Relaxed crystal structures

Y2GeCl2 (P-3m1), relaxed in r2SCAN+rVV10:
{"group": "P-3m1", "cell": {"a": 4.07, "c": 9.136}, "sites": [["Ge", "1a", 0, 0, 0], ["Y", "2d", "1/3", "2/3", 0.1761], ["Cl", "2d", "2/3", "1/3", 0.3456]]}

Ac2GeCl2 (P-3m1), relaxed in r2SCAN+rVV10:
{"group": "P-3m1", "cell": {"a": 4.711, "c": 8.174}, "sites": [["Ge", "1a", 0, 0, 0], ["Ac", "2d", "1/3", "2/3", 0.2101], ["Cl", "2d", "2/3", "1/3", 0.3835]]}

Sn2TeCl2 (P-3m1), relaxed in r2SCAN+rVV10:
{"group": "P-3m1", "cell": {"a": 4.427, "c": 8.817}, "sites": [["Te", "1a", 0, 0, 0], ["Sn", "2d", "1/3", "2/3", 0.2145], ["Cl", "2d", "2/3", "1/3", 0.3625]]}

Ge2TeCl2 (P-3m1), relaxed in r2SCAN+rVV10:
{"group": "P-3m1", "cell": {"a": 4.052, "c": 9.097}, "sites": [["Te", "1a", 0, 0, 0], ["Ge", "2d", "1/3", "2/3", 0.1975], ["Cl", "2d", "2/3", "1/3", 0.3475]]}

GeCl2 (P-3m1), relaxed in r2SCAN+rVV10:
{"group": "P-3m1", "cell": {"a": 3.865, "c": 5.878}, "sites": [["Ge", "1a", 0, 0, 0], ["Cl", "2d", "1/3", "2/3", 0.2519]]}

Sn2TeCl2 (C2/m), relaxed in r2SCAN+rVV10:
{"group": "C2/m", "cell": {"a": 14.827, "b": 4.293, "c": 10.282, "beta": 113.5}, "sites": [["Sn", "4i", 0.241, 0, 0.812], ["Sn", "4i", 0.534, 0, 0.2279], ["Te", "4i", 0.8722, 0, 0.012], ["Cl", "4i", 0.5923, 0, 0.6629], ["Cl", "4i", 0.1222, 0, 0.3909]]}

Cd2AsCl2 (C2/m), relaxed in r2SCAN+rVV10:
{"group": "C2/m", "cell": {"a": 9.011, "b": 8.109, "c": 7.782, "beta": 116.13}, "sites": [["Cd", "4e", 0.25, 0.25, 0], ["Cd", "4i", 0.1832, 0, 0.45], ["As", "4i", 0.146, 0, 0.1053], ["Cl", "4h", 0, 0.2304, 0.5], ["Cl", "4i", 0.3815, 0, 0.7862]]}

Ac2SnCl2 (P-3m1), relaxed in r2SCAN+rVV10:
{"group": "P-3m1", "cell": {"a": 4.877, "c": 8.165}, "sites": [["Sn", "1a", 0, 0, 0], ["Ac", "2d", "1/3", "2/3", 0.223], ["Cl", "2d", "2/3", "1/3", 0.3861]]}

Pt2OCl2 (I41/amd), relaxed in r2SCAN+rVV10:
{"group": "I4_1/amd", "origin": 2, "cell": {"a": 6.489, "c": 9.654}, "sites": [["Pt", "8c", 0, 0, 0], ["O", "4a", 0, 0.75, 0.125], ["Cl", "8e", 0, 0.25, 0.1715]]}

Pd2OCl2 (I41/amd), relaxed in r2SCAN+rVV10:
{"group": "I4_1/amd", "origin": 2, "cell": {"a": 6.33, "c": 9.78}, "sites": [["Pd", "8c", 0, 0, 0], ["O", "4a", 0, 0.75, 0.125], ["Cl", "8e", 0, 0.25, 0.1764]]}
